Monoclinic AgMnAlTe3 from first principles

AgMnAlTe3 was derived from AgCdAlTe3 (Cm; itself a constructed crystal) by replacing Cd by Mn.

We optimised the atoms and lattice with plane-wave HSE06 in our DFT code, keeping the symmetry. For comparison we relaxed it with r2SCAN (our DFT code) and PBEsol+U (VASP; U = 3.9 eV on Mn d, U = 5 eV on Zn d).

Computing times, on virtual CPUs of a shared AMD EPYC server
Method | k-points | One run
HSE06 (our DFT code) | 4×3×4 | 2.1 min on 2 CPUs
r2SCAN (our DFT code) | 6×5×6 | 3.1 min on 2 CPUs
PBEsol+U (VASP) | 6×5×6 | not given
r2SCAN+rVV10 (our DFT code) | 6×5×6 | 2.1 min on 2 CPUs
TM (VASP) | 6×5×6 | not given
r2SCAN0 (VASP) | 3×3×3 | not given
One run is the wall time to compute the 6-atom cell from scratch, at fixed geometry with those k-points, plus any analysis of its bands, orbitals and charges, which differs between methods. Semilocal runs correct the energies, forces and stresses of HSE06 (our DFT code) for a coarse k-mesh, and a single run's time leaves them out.

Spin-orbit coupling is left out of the properties listed below, though the crystal holds Te. The formation energy's elemental references include antiferromagnetic fcc Mn. The HSE06 k-mesh is coarse, which can put its gap about 0.05 eV off. Bulk AgMnAlTe3 was computed with parallel spins. At its relaxed geometry under PBEsol, the lower of two antiparallel starts ends about 75 meV per magnetic atom lower, so the moment, gap and stability given are not the ground state's.

data_AgMnAlTe3
_symmetry_space_group_name_H-M 'Cm'
_symmetry_Int_Tables_number 8
_cell_length_a 14.798
_cell_length_b 4.412
_cell_length_c 6.425
_cell_angle_alpha 90
_cell_angle_beta 115.71
_cell_angle_gamma 90
loop_
_atom_site_label
_atom_site_fract_x
_atom_site_fract_y
_atom_site_fract_z
Al1 0.661 0 0.6815
Ag1 0.9994 0 0.0036
Mn1 0.3289 0 0.3336
Te1 0.1652 0 0.443
Te2 0.4994 0 0.7387
Te3 0.8231 0 0.0719

Property | HSE06 | r2SCAN | PBEsol+U
Band gap (eV) | 1.42 | 0.90 | 0.59
Formation energy (eV/atom) | −0.556 | −0.473 | n/a
Spin moment per atom (μB) | 0.83 | 0.83 | 0.83
Volume per atom (Å³) | 31.50 | 31.14 | 30.71

r2SCAN0 typically makes a semiconductor's gap 0.7 eV too wide. The hybrid r2SCAN0 in the program VASP disagrees on the band gap, giving 2.35 eV. PBEsol in our DFT code disagrees on the formation energy, giving −0.151 eV/atom.

At 0 K, HSE06 finds no imaginary vibration at the zone centre.